Relaxed structures from a DFT study of a neutral O atom on N's site in clean GaN(0001)-2×2 with Ga adatoms

They can include metastable forms and reference structures, such as a clean host or a free molecule. Learned potentials proposed many of the starting structures, and made any amorphous part.

A slab (B3F9Ga63H9N59O), relaxed in r2SCAN+rVV10 with the first 45 atoms held:
144
Lattice="11.0051 0 0 -5.5026 9.5307 0 0 0 27.5" pbc="T T F"
F 0.544 0.077 6
F 2.546 1.078 6
F 7.915 2.021 6
F 6.047 3.254 6
F 8.049 4.255 6
F 2.412 5.198 6
F 0.545 6.431 6
F 2.546 7.432 6
F -3.091 8.375 6
B 1.834 0 6.457
B 7.337 3.177 6.457
B 1.834 6.354 6.457
H 7.337 0 6.987
H -0.917 1.588 6.987
H 4.586 1.588 6.987
H 1.834 3.177 6.987
H -0.917 4.765 6.987
H 4.585 4.765 6.987
H -3.668 6.354 6.987
H -0.917 7.942 6.987
H 4.585 7.942 6.987
N 1.834 0 7.997
N 7.337 0 7.997
N -0.917 1.588 7.997
N 4.586 1.588 7.997
N 1.834 3.177 7.997
N 7.337 3.177 7.997
N -0.917 4.765 7.997
N 4.585 4.765 7.997
N -3.668 6.354 7.997
N 1.834 6.354 7.997
N -0.917 7.942 7.997
N 4.585 7.942 7.997
Ga 3.668 0 8.635
Ga 9.171 0 8.635
Ga 0.917 1.588 8.635
Ga 6.42 1.588 8.635
Ga -1.834 3.177 8.635
Ga 3.668 3.177 8.635
Ga 0.917 4.765 8.635
Ga 6.42 4.765 8.635
Ga -1.834 6.354 8.635
Ga 3.668 6.354 8.635
Ga -4.585 7.942 8.635
Ga 0.917 7.942 8.635
N 3.675 0 10.58
N 9.171 0.001 10.57
N 0.914 1.595 10.577
N 6.417 1.582 10.58
N -1.828 3.177 10.578
N 3.668 3.177 10.577
N 0.914 4.759 10.58
N 6.416 4.771 10.577
N -1.835 6.354 10.57
N 3.675 6.353 10.58
N 0.914 7.948 10.574
N 6.417 7.936 10.578
Ga 1.832 0.001 11.214
Ga -0.916 1.59 11.231
Ga 4.589 1.584 11.226
Ga 1.827 3.175 11.227
Ga 7.337 3.179 11.214
Ga -0.918 4.764 11.23
Ga 4.591 4.77 11.228
Ga 1.832 6.358 11.214
Ga 7.335 6.353 11.231
Ga -0.913 7.942 11.231
Ga 4.587 7.943 11.23
Ga 1.833 9.527 11.231
N 1.83 0.003 13.162
N -0.911 1.588 13.171
N 4.585 1.59 13.182
N 1.834 3.173 13.184
N 7.336 3.182 13.162
N -0.917 4.766 13.169
N 4.589 4.764 13.184
N 7.334 6.349 13.171
N 1.83 6.361 13.161
N -0.913 7.941 13.171
N 4.585 7.943 13.169
N 1.833 9.526 13.171
Ga 3.667 3.178 13.745
Ga 9.17 0.002 13.817
Ga 0.914 1.579 13.838
Ga 6.433 1.591 13.809
Ga 9.17 3.175 13.815
Ga 0.916 4.775 13.811
Ga 6.429 4.763 13.838
Ga -1.836 6.355 13.817
Ga 3.66 6.36 13.81
Ga -4.583 7.942 13.816
Ga 0.917 7.943 13.842
Ga -1.843 9.521 13.809
N 3.659 0.002 15.743
N 9.17 0.006 15.749
N 6.423 1.597 15.744
O 3.661 3.188 15.733
N 9.169 3.172 15.749
N 0.933 4.768 15.745
N 3.657 6.341 15.744
N -1.84 6.357 15.749
N -4.58 7.941 15.75
N 0.931 1.591 15.8
N 6.411 4.755 15.8
N 0.916 7.945 15.804
Ga 7.358 0.022 16.432
Ga 4.628 1.515 16.432
Ga 10.057 1.589 16.435
Ga 7.357 3.153 16.441
Ga -0.923 4.767 16.412
Ga 1.844 6.337 16.44
Ga -3.653 6.381 16.436
Ga -0.947 7.935 16.432
Ga 4.586 7.948 16.412
Ga -3.658 9.501 16.441
Ga 1.777 3.205 16.457
Ga 4.589 4.829 16.456
N 4.575 1.605 18.271
N -0.913 4.766 18.279
N 4.582 7.938 18.279
N 7.347 0.03 18.395
N 10.061 1.587 18.399
N 1.852 3.201 18.389
N 7.354 3.152 18.402
N 4.554 4.761 18.388
N 1.846 6.332 18.401
N -3.655 6.376 18.399
N -0.95 7.948 18.396
N -3.656 9.503 18.402
Ga 6.424 4.762 18.748
Ga 0.913 7.946 18.731
Ga 0.915 1.581 18.75
Ga 3.676 0.024 19.172
Ga 6.393 1.594 19.171
Ga -1.815 3.199 19.169
Ga 3.678 3.159 19.178
Ga 0.889 4.771 19.175
Ga -1.818 6.331 19.165
Ga 3.676 6.38 19.177
Ga 6.389 7.937 19.167
Ga 3.679 9.504 19.164
Ga -0.92 4.765 20.849
Ga 4.588 7.946 20.85
Ga 4.586 1.589 20.851

A slab (B3F9Ga63H9N59O), relaxed in r2SCAN+rVV10 with the first 45 atoms held:
144
Lattice="11.0051 0 0 -5.5026 9.5307 0 0 0 27.5" pbc="T T F"
F 0.544 0.077 6
F 2.546 1.078 6
F 7.915 2.021 6
F 6.047 3.254 6
F 8.049 4.255 6
F 2.412 5.198 6
F 0.545 6.431 6
F 2.546 7.432 6
F -3.091 8.375 6
B 1.834 0 6.457
B 7.337 3.177 6.457
B 1.834 6.354 6.457
H 7.337 0 6.987
H -0.917 1.588 6.987
H 4.586 1.588 6.987
H 1.834 3.177 6.987
H -0.917 4.765 6.987
H 4.585 4.765 6.987
H -3.668 6.354 6.987
H -0.917 7.942 6.987
H 4.585 7.942 6.987
N 1.834 0 7.997
N 7.337 0 7.997
N -0.917 1.588 7.997
N 4.586 1.588 7.997
N 1.834 3.177 7.997
N 7.337 3.177 7.997
N -0.917 4.765 7.997
N 4.585 4.765 7.997
N -3.668 6.354 7.997
N 1.834 6.354 7.997
N -0.917 7.942 7.997
N 4.585 7.942 7.997
Ga 3.668 0 8.635
Ga 9.171 0 8.635
Ga 0.917 1.588 8.635
Ga 6.42 1.588 8.635
Ga -1.834 3.177 8.635
Ga 3.668 3.177 8.635
Ga 0.917 4.765 8.635
Ga 6.42 4.765 8.635
Ga -1.834 6.354 8.635
Ga 3.668 6.354 8.635
Ga -4.585 7.942 8.635
Ga 0.917 7.942 8.635
N 3.675 0.001 10.592
N 9.169 0.001 10.57
N 0.912 1.594 10.574
N 6.415 1.583 10.592
N -1.829 3.176 10.578
N 3.669 3.176 10.583
N 0.916 4.759 10.578
N 6.417 4.772 10.574
N -1.834 6.356 10.57
N 3.675 6.352 10.578
N 0.914 7.947 10.575
N 6.418 7.938 10.578
Ga 1.823 0.003 11.218
Ga -0.917 1.59 11.236
Ga 4.586 1.588 11.167
Ga 1.822 3.174 11.234
Ga 7.34 3.188 11.218
Ga -0.916 4.764 11.232
Ga 4.594 4.775 11.234
Ga 1.834 6.354 11.22
Ga 7.335 6.354 11.236
Ga -0.909 7.936 11.234
Ga 4.586 7.941 11.232
Ga 1.836 9.52 11.234
N 1.836 0.014 13.163
N -0.913 1.588 13.173
O 4.585 1.591 13.161
N 1.838 3.163 13.171
N 7.323 3.182 13.163
N -0.918 4.767 13.168
N 4.596 4.755 13.171
N 1.832 6.358 13.164
N 7.336 6.351 13.173
N 4.585 7.943 13.168
N -0.907 7.95 13.171
N 1.823 9.526 13.171
Ga 9.176 0 13.832
Ga -1.831 3.178 13.827
Ga 0.915 4.771 13.827
Ga -1.837 6.349 13.832
Ga 3.664 6.359 13.827
Ga 6.418 7.939 13.827
Ga 0.91 1.587 13.863
Ga 6.501 1.59 13.851
Ga 3.628 3.246 13.855
Ga 6.425 4.771 13.863
Ga 0.922 7.934 13.863
Ga -1.876 9.462 13.85
N 3.669 0.001 15.75
N 9.165 0.005 15.756
N 0.916 1.588 15.812
N 6.418 1.589 15.751
N 3.669 3.175 15.754
N 9.164 3.171 15.753
N 0.925 4.763 15.753
N 6.421 4.767 15.812
N 3.666 6.346 15.753
N -1.836 6.361 15.756
N -4.578 7.945 15.753
N 0.918 7.941 15.812
Ga 7.352 0.018 16.449
Ga 4.585 1.588 16.429
Ga 10.056 1.589 16.446
Ga 1.841 3.2 16.449
Ga 7.353 3.159 16.449
Ga -0.917 4.765 16.421
Ga 4.562 4.771 16.449
Ga 1.85 6.326 16.446
Ga -3.653 6.382 16.446
Ga -0.941 7.938 16.449
Ga 4.585 7.942 16.421
Ga -3.66 9.507 16.449
N 4.585 1.588 18.287
N -0.917 4.765 18.285
N 4.585 7.942 18.285
N 7.349 0.025 18.406
N 10.059 1.588 18.406
N 1.849 3.201 18.406
N 7.35 3.151 18.406
N 4.557 4.764 18.406
N 1.849 6.328 18.407
N -3.654 6.379 18.406
N -0.946 7.944 18.406
N -3.653 9.506 18.406
Ga 0.915 1.587 18.749
Ga 6.42 4.765 18.749
Ga 0.917 7.94 18.749
Ga 3.681 0.022 19.178
Ga 6.393 1.588 19.177
Ga -1.82 3.2 19.175
Ga 3.681 3.154 19.175
Ga 0.889 4.765 19.175
Ga -1.821 6.329 19.174
Ga 3.682 6.377 19.176
Ga 6.391 7.941 19.175
Ga 3.682 9.506 19.174
Ga 4.585 1.59 20.848
Ga -0.917 4.767 20.85
Ga 4.586 7.944 20.85
